Relaxed surfaces of TiWO4 (P2/m)

Miller indices refer to the conventional cell with roughly a = 4.7 Å, b = 3.1 Å, c = 14.2 Å, beta = 90.0°. A slab's termination, or an adsorbate's site, needn't be the most stable one. Unless it was free, the lattice is the bulk crystal's, which may come from another functional.

A (10-3) slab (72 O, 18 Ti and 18 W atoms, net moment 2 μB), relaxed in r2SCAN+U:
108
Lattice="5.984 0 0 -0.0102 19.9016 0 0 0 24.3621" pbc="T T F"
O 4.43 9.71 7.547
O 1.519 16.682 7.524
O 4.568 16.694 7.524
O 1.478 3.318 7.647
O 1.431 9.698 7.582
O 4.466 3.319 7.65
O 2.946 11.8 8.393
O 2.975 14.659 8.459
W 2.984 9.799 8.588
W 2.979 16.636 8.638
O 2.99 18.699 8.641
O 5.978 1.249 8.67
O 2.984 1.253 8.687
Ti 2.948 3.253 8.699
Ti 5.943 3.254 8.694
W 1.5 13.213 8.72
W 4.431 13.22 8.714
O 5.968 14.653 8.688
O -0.006 18.694 8.679
O 2.961 5.31 8.812
O 5.954 5.322 8.775
O 2.943 7.747 8.771
O 5.961 11.782 8.775
W 5.963 16.61 8.768
O 5.94 7.763 8.865
W 5.971 9.839 8.918
Ti 1.487 0.031 8.998
Ti 4.485 0.036 8.996
Ti 1.465 6.505 9.094
Ti 4.46 6.501 9.088
O 4.344 16.62 10.062
O 1.399 16.661 10.075
O 4.513 3.25 10.186
O 1.499 3.255 10.187
O 4.393 9.828 10.227
O 1.628 9.874 10.222
O 4.433 13.345 10.705
O 1.409 13.351 10.706
O 4.484 -0.002 10.762
O 1.479 19.892 10.764
O 1.463 6.537 10.911
O 4.452 6.551 10.898
Ti 1.502 3.208 12.045
Ti 4.487 3.194 12.034
O 3.004 1.967 12.136
W -0.003 13.339 12.063
W 2.99 13.388 12.051
O 5.93 15.342 12.15
O 2.931 15.362 12.148
O 5.934 17.889 12.132
Ti 2.978 19.89 12.143
Ti 5.967 19.893 12.146
O 0.015 1.978 12.196
O 0.014 4.536 12.21
O 3.021 4.521 12.161
W 1.557 9.938 12.217
W 4.406 9.931 12.235
O 5.94 11.316 12.179
O 2.969 11.409 12.179
O 2.949 17.891 12.151
W 2.986 6.475 12.337
W 5.964 6.523 12.335
O 0.021 8.55 12.287
O 2.993 8.462 12.298
Ti 1.458 16.679 12.319
Ti 4.454 16.666 12.317
O 1.522 13.365 13.494
O 4.499 13.372 13.493
O 1.481 19.862 13.532
O 4.475 19.877 13.536
O 1.529 6.475 13.686
O 4.538 6.487 13.704
O 1.657 3.249 14.168
O 4.419 3.214 14.199
O 1.564 10.046 14.243
O 4.343 10.012 14.249
O 4.454 16.648 14.155
O 1.455 16.654 14.156
Ti 4.494 0.002 15.298
Ti 1.511 13.424 15.301
Ti 4.503 13.418 15.304
Ti 1.488 19.886 15.292
W 5.977 3.304 15.444
O 0.035 12.157 15.546
O 0.011 1.235 15.604
O 2.988 1.236 15.606
W 0.001 10.093 15.56
O 3.03 12.176 15.641
O 0.017 14.605 15.603
O 3.007 14.617 15.573
O -0.008 18.673 15.644
O 2.992 18.675 15.645
W 2.962 3.311 15.666
O 0.025 5.25 15.671
O 3.001 5.207 15.677
W 1.537 6.713 15.662
W 4.494 6.71 15.689
Ti 0.027 16.681 15.659
Ti 3.02 16.681 15.655
O 0.021 8.122 15.799
W 2.987 10.125 15.854
O 3.028 8.114 16.034
O 1.502 16.625 16.7
O 4.492 16.622 16.701
O 1.552 3.174 16.793
O 4.391 3.207 16.765
O 1.559 10.227 16.918
O 4.544 10.239 16.877

A (10-3) slab with H added as an adsorbate (1 H, 72 O, 18 Ti and 18 W atoms, net moment 3 μB), relaxed in r2SCAN+U with the first 34 atoms held:
109
Lattice="5.984 0 0 -0.0102 19.9016 0 0 0 24.3621" pbc="T T F"
O 1.424 9.672 6.284
O 4.419 9.684 6.254
O 1.417 16.707 6.293
O 4.584 16.672 6.32
O 1.476 3.276 6.404
O 4.463 3.282 6.408
O 2.94 11.789 7.08
W 2.969 9.767 7.292
O 5.966 1.208 7.429
O 5.949 11.764 7.427
W 4.41 13.189 7.424
O 2.948 14.671 7.354
W 0.02 16.552 7.427
O 2.98 1.214 7.459
Ti 2.954 3.225 7.46
Ti 5.95 3.223 7.452
O 2.958 5.287 7.545
O 5.95 5.298 7.511
O 2.938 7.726 7.486
W 1.495 13.181 7.46
O 5.957 14.658 7.466
O 5.97 18.648 7.481
O 2.964 18.66 7.468
O 5.938 7.744 7.577
W 5.958 9.814 7.622
W 2.992 16.611 7.636
Ti 1.478 0.007 7.781
Ti 1.46 6.478 7.823
Ti 4.456 6.478 7.813
Ti 4.469 19.894 7.774
O 1.489 3.243 8.935
O 4.502 3.235 8.935
O 4.386 9.828 8.925
O 1.62 9.882 8.923
O 1.349 16.647 8.937
O 4.549 16.672 8.886
O 1.42 13.416 9.433
O 4.45 13.402 9.405
O 4.504 19.894 9.548
O 1.463 6.535 9.636
O 4.45 6.552 9.618
O 1.447 19.897 9.553
Ti 1.492 3.23 10.81
Ti 4.49 3.208 10.79
O 2.995 11.424 10.842
W 5.975 13.341 10.8
W 3.003 13.404 10.775
Ti 2.99 0.016 10.916
Ti 5.979 0.012 10.924
O 2.998 1.97 10.889
O 3.02 4.536 10.906
O 0.007 4.559 10.943
W 1.569 9.955 10.933
O 5.957 11.328 10.866
O 2.973 15.39 10.884
Ti 1.463 16.685 10.921
O 2.963 17.906 10.904
O 0.015 2.029 10.969
O 2.978 8.469 11.006
O 0.011 8.571 10.992
W 4.402 9.944 10.95
O 5.954 15.35 10.958
O 5.969 17.873 10.959
W 2.985 6.489 11.066
W 5.956 6.547 11.062
Ti 4.486 16.68 11.09
O 1.537 13.363 12.188
O 4.502 13.371 12.211
O 1.468 19.89 12.277
O 4.497 19.882 12.276
O 1.52 6.483 12.408
O 4.535 6.504 12.434
O 4.414 3.224 12.948
O 1.659 3.262 12.92
O 4.362 10.024 12.944
O 1.579 10.08 12.944
O 1.501 16.649 12.959
O 4.47 16.68 12.966
Ti 1.546 13.422 14.043
Ti 4.503 13.418 14.04
Ti 1.5 -0.002 14.053
Ti 4.491 19.88 14.055
W 5.976 3.314 14.194
W 0.01 10.131 14.26
O 5.959 12.161 14.321
Ti 0.092 16.609 14.321
Ti 2.92 16.63 14.303
O 0.004 1.239 14.362
O 2.996 1.243 14.355
W 2.972 3.327 14.414
O 3.015 5.217 14.421
O 0.031 5.255 14.397
W 1.54 6.725 14.386
W 4.506 6.731 14.42
O 3.101 12.163 14.418
O 3.083 14.7 14.386
O 5.95 14.683 14.362
O 0 18.678 14.382
O 2.991 18.682 14.391
O 0.035 8.146 14.475
W 3.011 10.141 14.591
O 3.025 8.113 14.755
O 1.556 3.181 15.535
O 4.391 3.212 15.525
O 1.497 16.655 15.468
O 1.553 10.241 15.619
O 4.549 10.173 15.61
O 4.499 16.702 15.555
H 4.493 16.793 16.508

A (10-3) slab with H added as an adsorbate (1 H, 72 O, 18 Ti and 18 W atoms, net moment 1 μB), relaxed in r2SCAN+U with the first 34 atoms held:
109
Lattice="5.984 0 0 -0.0102 19.9016 0 0 0 24.3621" pbc="T T F"
O 1.424 9.672 6.284
O 4.419 9.684 6.254
O 1.417 16.707 6.293
O 4.584 16.672 6.32
O 1.476 3.276 6.404
O 4.463 3.282 6.408
O 2.94 11.789 7.08
W 2.969 9.767 7.292
O 5.966 1.208 7.429
O 5.949 11.764 7.427
W 4.41 13.189 7.424
O 2.948 14.671 7.354
W 0.02 16.552 7.427
O 2.98 1.214 7.459
Ti 2.954 3.225 7.46
Ti 5.95 3.223 7.452
O 2.958 5.287 7.545
O 5.95 5.298 7.511
O 2.938 7.726 7.486
W 1.495 13.181 7.46
O 5.957 14.658 7.466
O 5.97 18.648 7.481
O 2.964 18.66 7.468
O 5.938 7.744 7.577
W 5.958 9.814 7.622
W 2.992 16.611 7.636
Ti 1.478 0.007 7.781
Ti 1.46 6.478 7.823
Ti 4.456 6.478 7.813
Ti 4.469 19.894 7.774
O 1.489 3.243 8.935
O 4.502 3.235 8.935
O 4.386 9.828 8.925
O 1.62 9.882 8.923
O 1.339 16.647 8.927
O 4.54 16.664 8.883
O 1.428 13.396 9.438
O 4.458 13.389 9.41
O 4.512 0.003 9.548
O 1.457 0.004 9.555
O 1.464 6.537 9.634
O 4.45 6.553 9.618
Ti 1.493 3.225 10.809
Ti 4.49 3.204 10.792
W 5.976 13.348 10.798
W 3.007 13.409 10.779
Ti 2.99 0.006 10.916
Ti 5.978 0.006 10.926
O 2.998 1.972 10.896
O 3.02 4.539 10.903
O 0.008 4.562 10.941
W 4.401 9.944 10.947
W 1.571 9.954 10.926
O 5.958 11.323 10.875
O 2.994 11.429 10.858
O 5.944 15.334 10.941
O 2.96 15.376 10.886
O 2.966 17.908 10.898
O 5.944 17.877 10.93
O 0.016 2.03 10.976
O 2.981 8.471 11.001
O 0.012 8.571 10.99
Ti 1.457 16.698 10.959
W 2.984 6.486 11.063
W 5.958 6.546 11.062
Ti 4.485 16.676 11.073
O 1.535 13.367 12.213
O 4.5 13.361 12.22
O 1.468 19.873 12.286
O 4.496 19.885 12.277
O 1.523 6.497 12.409
O 4.534 6.507 12.431
O 4.418 3.241 12.947
O 1.656 3.279 12.918
O 4.355 10.025 12.947
O 1.581 10.059 12.944
O 1.448 16.675 12.911
O 4.48 16.653 12.942
Ti 1.525 13.429 14.028
Ti 4.497 13.425 14.048
Ti 4.494 0.018 14.059
Ti 1.494 19.89 14.062
W 5.977 3.323 14.194
O 2.989 1.272 14.342
W 0.01 10.11 14.258
O 0.057 12.16 14.278
O 0.022 14.622 14.32
O 3.03 14.622 14.339
Ti 0.114 16.665 14.326
Ti 2.959 16.657 14.281
O 0.017 1.255 14.366
W 2.967 3.328 14.417
O 3.013 5.225 14.422
O 0.034 5.269 14.402
W 1.547 6.728 14.388
W 4.499 6.726 14.416
O 3.027 12.173 14.382
O 3.011 18.724 14.434
O 5.973 18.692 14.414
O 0.027 8.14 14.48
W 2.992 10.133 14.576
O 3.033 8.122 14.767
O 1.555 3.203 15.544
O 4.393 3.227 15.522
O 1.481 16.639 15.454
O 1.554 10.224 15.628
O 4.547 10.237 15.584
O 4.538 16.611 15.57
H 4.544 17.154 16.364

A (10-3) slab with H added as an adsorbate (1 H, 72 O, 18 Ti and 18 W atoms, net moment 3 μB), relaxed in r2SCAN+U with the first 34 atoms held:
109
Lattice="5.984 0 0 -0.0102 19.9016 0 0 0 24.3621" pbc="T T F"
O 1.424 9.672 6.284
O 4.419 9.684 6.254
O 1.417 16.707 6.293
O 4.584 16.672 6.32
O 1.476 3.276 6.404
O 4.463 3.282 6.408
O 2.94 11.789 7.08
W 2.969 9.767 7.292
O 5.966 1.208 7.429
O 5.949 11.764 7.427
W 4.41 13.189 7.424
O 2.948 14.671 7.354
W 0.02 16.552 7.427
O 2.98 1.214 7.459
Ti 2.954 3.225 7.46
Ti 5.95 3.223 7.452
O 2.958 5.287 7.545
O 5.95 5.298 7.511
O 2.938 7.726 7.486
W 1.495 13.181 7.46
O 5.957 14.658 7.466
O 5.97 18.648 7.481
O 2.964 18.66 7.468
O 5.938 7.744 7.577
W 5.958 9.814 7.622
W 2.992 16.611 7.636
Ti 1.478 0.007 7.781
Ti 1.46 6.478 7.823
Ti 4.456 6.478 7.813
Ti 4.469 19.894 7.774
O 1.489 3.243 8.935
O 4.502 3.235 8.935
O 4.386 9.828 8.925
O 1.62 9.882 8.923
O 1.331 16.645 8.918
O 4.54 16.669 8.885
O 1.431 13.385 9.439
O 4.462 13.38 9.412
O 1.462 0.013 9.556
O 4.512 0.005 9.551
O 1.464 6.529 9.637
O 4.445 6.549 9.619
Ti 1.486 3.22 10.814
Ti 4.492 3.205 10.768
W -0.004 13.35 10.795
W 3.01 13.411 10.775
Ti 2.991 0 10.918
Ti 5.982 0.002 10.923
O 3 1.978 10.912
O 3.026 4.53 10.932
O 5.973 4.56 10.937
W 4.402 9.943 10.945
W 1.573 9.953 10.924
O 5.957 11.323 10.879
O 2.994 11.429 10.862
O 5.948 15.326 10.941
O 2.968 15.371 10.87
O 2.968 17.916 10.899
O 5.96 17.88 10.943
O 0 2.03 10.96
O 2.983 8.468 11.001
O 0.016 8.571 10.986
Ti 1.468 16.686 11.042
W 2.986 6.484 11.071
W 5.951 6.546 11.063
Ti 4.49 16.683 11.057
O 1.534 13.359 12.213
O 4.499 13.357 12.229
O 1.475 0.007 12.297
O 4.5 19.899 12.286
O 1.52 6.492 12.408
O 4.54 6.515 12.441
O 1.575 3.267 12.882
O 4.359 10.015 12.943
O 1.584 10.061 12.941
O 1.484 16.639 12.91
O 4.466 16.643 12.91
O 4.441 3.197 13.058
Ti 1.518 13.415 14.024
Ti 4.51 13.407 14.038
Ti 1.495 19.89 14.069
Ti 4.488 19.876 14.06
W 0.015 10.081 14.25
W 0.05 3.317 14.283
W 2.919 3.301 14.339
O 0.04 12.151 14.271
O 0.025 14.593 14.337
O 3.013 14.603 14.316
O 0.004 1.229 14.433
O 3.014 1.21 14.416
O 0.054 5.253 14.431
W 1.571 6.715 14.388
W 4.508 6.708 14.432
O 3.031 12.168 14.366
Ti 0.027 16.66 14.393
Ti 3.013 16.657 14.388
O 0.003 18.67 14.391
O 2.993 18.667 14.388
O 3.033 5.234 14.484
O 0.036 8.135 14.471
W 3.003 10.121 14.573
O 3.042 8.113 14.774
O 1.505 16.615 15.446
O 4.499 16.613 15.44
O 1.596 3.164 15.618
O 1.557 10.221 15.616
O 4.549 10.236 15.581
O 4.481 3.308 15.724
H 4.52 2.535 16.298

A (10-3) slab with H added as an adsorbate (1 H, 72 O, 18 Ti and 18 W atoms, net moment 3 μB), relaxed in r2SCAN+U with the first 34 atoms held:
109
Lattice="5.984 0 0 -0.0102 19.9016 0 0 0 24.3621" pbc="T T F"
O 1.424 9.672 6.284
O 4.419 9.684 6.254
O 1.417 16.707 6.293
O 4.584 16.672 6.32
O 1.476 3.276 6.404
O 4.463 3.282 6.408
O 2.94 11.789 7.08
W 2.969 9.767 7.292
O 5.966 1.208 7.429
O 5.949 11.764 7.427
W 4.41 13.189 7.424
O 2.948 14.671 7.354
W 0.02 16.552 7.427
O 2.98 1.214 7.459
Ti 2.954 3.225 7.46
Ti 5.95 3.223 7.452
O 2.958 5.287 7.545
O 5.95 5.298 7.511
O 2.938 7.726 7.486
W 1.495 13.181 7.46
O 5.957 14.658 7.466
O 5.97 18.648 7.481
O 2.964 18.66 7.468
O 5.938 7.744 7.577
W 5.958 9.814 7.622
W 2.992 16.611 7.636
Ti 1.478 0.007 7.781
Ti 1.46 6.478 7.823
Ti 4.456 6.478 7.813
Ti 4.469 19.894 7.774
O 1.489 3.243 8.935
O 4.502 3.235 8.935
O 4.386 9.828 8.925
O 1.62 9.882 8.923
O 1.33 16.647 8.916
O 4.54 16.672 8.884
O 1.433 13.383 9.438
O 4.464 13.377 9.411
O 1.462 0.021 9.556
O 4.513 0.01 9.551
O 1.459 6.523 9.633
O 4.447 6.539 9.623
Ti 1.479 3.221 10.764
Ti 4.486 3.206 10.789
W -0.002 13.35 10.794
W 3.013 13.412 10.773
Ti 0 0.002 10.929
O 2.995 1.984 10.913
O 3.007 4.525 10.934
W 4.405 9.942 10.948
W 1.574 9.955 10.928
O 5.957 11.324 10.882
O 2.996 11.428 10.866
O 5.951 15.328 10.938
O 2.971 15.372 10.862
O 2.971 17.918 10.899
O 5.964 17.881 10.946
Ti 2.98 19.894 10.925
O 0.002 2.036 10.974
O 0.009 4.55 10.954
O 2.983 8.468 10.995
O 0.021 8.571 10.988
Ti 1.468 16.681 11.045
W 2.972 6.487 11.067
W 5.962 6.546 11.073
Ti 4.491 16.685 11.06
O 1.539 13.365 12.209
O 4.502 13.364 12.226
O 1.477 0.012 12.299
O 4.513 0.009 12.288
O 1.531 6.497 12.427
O 4.537 6.506 12.42
O 1.606 3.236 12.923
O 4.361 10.009 12.949
O 1.587 10.056 12.947
O 1.494 16.633 12.908
O 4.466 16.637 12.909
O 4.398 3.23 13.075
Ti 1.526 13.416 14.02
Ti 4.517 13.409 14.035
Ti 1.488 19.871 14.081
Ti 4.502 19.891 14.065
W 2.875 3.312 14.272
W 0.021 10.076 14.263
O 0.048 12.146 14.252
O 0.032 14.589 14.34
O 3.019 14.606 14.316
O 3.012 1.249 14.391
W 0.048 3.288 14.366
O 3.054 5.176 14.396
W 1.61 6.728 14.416
W 4.495 6.712 14.405
O 3.039 12.176 14.356
Ti 0.027 16.652 14.393
Ti 3.016 16.662 14.393
O 0.003 18.643 14.361
O 3.003 18.678 14.407
O 0.017 1.171 14.479
O 0.053 5.352 14.485
O 0.047 8.111 14.489
W 3.009 10.131 14.577
O 3.062 8.152 14.802
O 1.509 16.616 15.446
O 4.504 16.608 15.442
O 1.565 10.243 15.622
O 4.566 10.258 15.587
O 1.689 3.192 15.666
O 4.409 3.259 15.69
H 4.363 2.595 16.383

A (10-3) slab with H added as an adsorbate (1 H, 72 O, 18 Ti and 18 W atoms, net moment 1 μB), relaxed in r2SCAN+U with the first 34 atoms held:
109
Lattice="5.984 0 0 -0.0102 19.9016 0 0 0 24.3621" pbc="T T F"
O 1.424 9.672 6.284
O 4.419 9.684 6.254
O 1.417 16.707 6.293
O 4.584 16.672 6.32
O 1.476 3.276 6.404
O 4.463 3.282 6.408
O 2.94 11.789 7.08
W 2.969 9.767 7.292
O 5.966 1.208 7.429
O 5.949 11.764 7.427
W 4.41 13.189 7.424
O 2.948 14.671 7.354
W 0.02 16.552 7.427
O 2.98 1.214 7.459
Ti 2.954 3.225 7.46
Ti 5.95 3.223 7.452
O 2.958 5.287 7.545
O 5.95 5.298 7.511
O 2.938 7.726 7.486
W 1.495 13.181 7.46
O 5.957 14.658 7.466
O 5.97 18.648 7.481
O 2.964 18.66 7.468
O 5.938 7.744 7.577
W 5.958 9.814 7.622
W 2.992 16.611 7.636
Ti 1.478 0.007 7.781
Ti 1.46 6.478 7.823
Ti 4.456 6.478 7.813
Ti 4.469 19.894 7.774
O 1.489 3.243 8.935
O 4.502 3.235 8.935
O 4.386 9.828 8.925
O 1.62 9.882 8.923
O 1.331 16.646 8.918
O 4.54 16.669 8.886
O 1.43 13.383 9.439
O 4.461 13.379 9.412
O 1.462 0.01 9.555
O 4.514 0.002 9.552
O 1.465 6.536 9.63
O 4.443 6.538 9.627
Ti 1.493 3.21 10.776
Ti 4.497 3.212 10.809
W -0.006 13.348 10.795
W 3.01 13.409 10.775
Ti 5.977 0.001 10.923
O 2.995 1.975 10.905
O 2.99 4.53 10.928
O 0.028 4.559 10.943
W 4.401 9.939 10.943
W 1.571 9.953 10.924
O 5.954 11.322 10.88
O 2.995 11.428 10.863
O 5.949 15.325 10.939
O 2.966 15.369 10.868
O 2.97 17.914 10.901
O 5.959 17.878 10.947
Ti 2.98 19.898 10.916
O 0.013 2.027 10.957
O 2.981 8.468 10.996
O 0.017 8.57 10.983
Ti 1.465 16.682 11.042
W 2.965 6.484 11.072
W 5.971 6.544 11.062
Ti 4.488 16.682 11.057
O 1.534 13.358 12.213
O 4.498 13.357 12.23
O 4.507 0.009 12.298
O 1.465 19.898 12.285
O 1.521 6.515 12.437
O 4.539 6.505 12.413
O 4.453 3.257 12.897
O 4.352 10.009 12.944
O 1.583 10.063 12.941
O 1.486 16.635 12.91
O 4.468 16.634 12.911
O 1.611 3.19 13.01
Ti 1.518 13.411 14.023
Ti 4.51 13.4 14.04
Ti 1.494 19.858 14.057
Ti 4.487 19.891 14.071
W 0.01 10.076 14.249
W 0.022 3.304 14.265
W 3.083 3.289 14.337
O 0.041 12.147 14.269
O 0.024 14.589 14.341
O 3.012 14.598 14.32
O 0.03 1.225 14.434
O 2.989 1.206 14.426
O 0.027 5.241 14.382
W 1.558 6.694 14.432
W 4.502 6.708 14.393
O 3.028 12.163 14.366
Ti 3.01 16.649 14.387
Ti 0.021 16.651 14.392
O -0.004 18.665 14.389
O 2.999 18.662 14.382
O 3.025 5.229 14.495
O 0.033 8.129 14.451
W 2.997 10.114 14.569
O 3.043 8.106 14.759
O 1.503 16.615 15.444
O 4.498 16.609 15.441
O 4.44 3.18 15.574
O 1.555 10.199 15.617
O 4.548 10.235 15.579
O 1.552 3.273 15.74
H 1.503 2.478 16.282

A (10-3) slab with H added as an adsorbate (1 H, 72 O, 18 Ti and 18 W atoms, net moment 3 μB), relaxed in r2SCAN+U with the first 34 atoms held:
109
Lattice="5.984 0 0 -0.0102 19.9016 0 0 0 24.3621" pbc="T T F"
O 1.424 9.672 6.284
O 4.419 9.684 6.254
O 1.417 16.707 6.293
O 4.584 16.672 6.32
O 1.476 3.276 6.404
O 4.463 3.282 6.408
O 2.94 11.789 7.08
W 2.969 9.767 7.292
O 5.966 1.208 7.429
O 5.949 11.764 7.427
W 4.41 13.189 7.424
O 2.948 14.671 7.354
W 0.02 16.552 7.427
O 2.98 1.214 7.459
Ti 2.954 3.225 7.46
Ti 5.95 3.223 7.452
O 2.958 5.287 7.545
O 5.95 5.298 7.511
O 2.938 7.726 7.486
W 1.495 13.181 7.46
O 5.957 14.658 7.466
O 5.97 18.648 7.481
O 2.964 18.66 7.468
O 5.938 7.744 7.577
W 5.958 9.814 7.622
W 2.992 16.611 7.636
Ti 1.478 0.007 7.781
Ti 1.46 6.478 7.823
Ti 4.456 6.478 7.813
Ti 4.469 19.894 7.774
O 1.489 3.243 8.935
O 4.502 3.235 8.935
O 4.386 9.828 8.925
O 1.62 9.882 8.923
O 1.33 16.646 8.918
O 4.539 16.668 8.886
O 1.43 13.382 9.439
O 4.46 13.379 9.412
O 1.462 0.009 9.555
O 4.512 0.002 9.551
O 1.468 6.534 9.63
O 4.443 6.534 9.628
Ti 1.494 3.211 10.777
Ti 4.5 3.209 10.803
W -0.005 13.347 10.796
W 3.009 13.408 10.775
Ti 5.978 0 10.922
O 2.992 1.974 10.907
O 2.989 4.527 10.936
O 0.029 4.559 10.944
W 4.402 9.939 10.943
W 1.573 9.952 10.924
O 5.955 11.322 10.88
O 2.995 11.427 10.862
O 5.947 15.324 10.939
O 2.964 15.369 10.868
O 2.969 17.914 10.902
O 5.957 17.877 10.947
Ti 2.981 19.898 10.919
O 0.015 2.026 10.952
O 2.983 8.467 10.995
O 0.02 8.571 10.981
Ti 1.465 16.682 11.042
W 2.967 6.483 11.077
W 5.973 6.545 11.062
Ti 4.488 16.68 11.057
O 1.534 13.357 12.213
O 4.498 13.356 12.23
O 4.509 0.008 12.299
O 1.462 19.9 12.288
O 1.52 6.52 12.44
O 4.545 6.516 12.413
O 4.464 3.24 12.883
O 4.354 10.01 12.944
O 1.585 10.061 12.941
O 1.482 16.633 12.91
O 4.464 16.633 12.912
O 1.587 3.183 13.04
Ti 1.52 13.409 14.024
Ti 4.511 13.4 14.039
Ti 1.496 19.865 14.06
Ti 4.488 19.882 14.072
W 0.014 10.078 14.25
W 3.108 3.289 14.324
W 5.981 3.297 14.278
O 0.042 12.147 14.268
O 0.026 14.587 14.34
O 3.014 14.597 14.32
O 2.995 1.202 14.422
O 0.017 5.234 14.395
O 3.052 5.232 14.392
W 1.553 6.681 14.436
W 4.511 6.717 14.397
O 3.032 12.162 14.367
Ti 3.021 16.647 14.389
Ti 0.033 16.65 14.392
O 0 18.662 14.388
O 2.997 18.66 14.384
O 0.022 1.22 14.45
O 0.044 8.132 14.463
W 2.997 10.112 14.569
O 3.036 8.104 14.749
O 1.506 16.612 15.446
O 4.499 16.607 15.442
O 4.414 3.169 15.615
O 1.558 10.213 15.619
O 4.551 10.225 15.577
O 1.549 3.309 15.716
H 1.523 2.552 16.311

A (10-3) slab with H added as an adsorbate (1 H, 72 O, 18 Ti and 18 W atoms, net moment 3 μB), relaxed in r2SCAN+U with the first 34 atoms held:
109
Lattice="5.984 0 0 -0.0102 19.9016 0 0 0 24.3621" pbc="T T F"
O 1.424 9.672 6.284
O 4.419 9.684 6.254
O 1.417 16.707 6.293
O 4.584 16.672 6.32
O 1.476 3.276 6.404
O 4.463 3.282 6.408
O 2.94 11.789 7.08
W 2.969 9.767 7.292
O 5.966 1.208 7.429
O 5.949 11.764 7.427
W 4.41 13.189 7.424
O 2.948 14.671 7.354
W 0.02 16.552 7.427
O 2.98 1.214 7.459
Ti 2.954 3.225 7.46
Ti 5.95 3.223 7.452
O 2.958 5.287 7.545
O 5.95 5.298 7.511
O 2.938 7.726 7.486
W 1.495 13.181 7.46
O 5.957 14.658 7.466
O 5.97 18.648 7.481
O 2.964 18.66 7.468
O 5.938 7.744 7.577
W 5.958 9.814 7.622
W 2.992 16.611 7.636
Ti 1.478 0.007 7.781
Ti 1.46 6.478 7.823
Ti 4.456 6.478 7.813
Ti 4.469 19.894 7.774
O 1.489 3.243 8.935
O 4.502 3.235 8.935
O 4.386 9.828 8.925
O 1.62 9.882 8.923
O 1.329 16.642 8.918
O 4.539 16.666 8.886
O 1.431 13.384 9.44
O 4.462 13.38 9.413
O 1.452 0.009 9.554
O 4.509 0.004 9.551
O 1.474 6.533 9.633
O 4.462 6.543 9.624
Ti 1.489 3.218 10.806
Ti 4.483 3.205 10.787
W 5.976 13.345 10.798
W 3.005 13.406 10.778
O 2.99 1.972 10.894
O 3.006 4.54 10.924
W 1.568 9.95 10.914
W 4.395 9.941 10.931
O 5.962 11.32 10.875
O 2.996 11.428 10.855
O 5.944 15.32 10.942
O 2.963 15.365 10.87
O 2.964 17.909 10.892
O 5.953 17.874 10.941
Ti 2.973 19.895 10.912
Ti 5.961 19.899 10.922
O 0.005 2.031 10.974
O 5.978 4.568 10.963
O 2.968 8.469 10.987
O -0.004 8.569 10.977
Ti 1.461 16.68 11.039
W 2.992 6.49 11.076
W 5.958 6.552 11.076
Ti 4.483 16.679 11.055
O 1.529 13.347 12.22
O 4.493 13.343 12.236
O 1.456 19.874 12.28
O 4.486 19.883 12.286
O 1.501 6.539 12.433
O 4.502 6.544 12.453
O 1.635 3.251 12.93
O 1.575 10.042 12.926
O 4.352 10.03 12.925
O 1.478 16.631 12.908
O 4.457 16.63 12.909
O 4.394 3.206 12.957
Ti 1.51 13.394 14.03
Ti 4.502 13.385 14.046
Ti 1.478 19.859 14.052
Ti 4.471 19.876 14.061
W 5.944 3.26 14.197
W 0 10.057 14.233
O 0.036 12.122 14.281
O 0.014 14.569 14.337
O 3.006 14.579 14.32
O 2.968 1.219 14.356
O 5.98 1.214 14.365
W 2.942 3.295 14.428
O 3.006 5.19 14.434
O 5.954 5.228 14.421
W 1.501 6.665 14.42
O -0.001 8.1 14.437
O 3.018 12.137 14.378
Ti 0.008 16.646 14.389
Ti 2.998 16.643 14.386
O 2.981 18.661 14.388
O 5.964 18.658 14.387
W 4.51 6.665 14.546
W 2.994 10.088 14.539
O 3.093 8.059 14.591
O 1.491 16.6 15.439
O 4.486 16.595 15.435
O 1.521 3.17 15.541
O 4.365 3.164 15.525
O 1.555 10.12 15.591
O 4.533 10.189 15.561
H 4.607 6.444 16.27
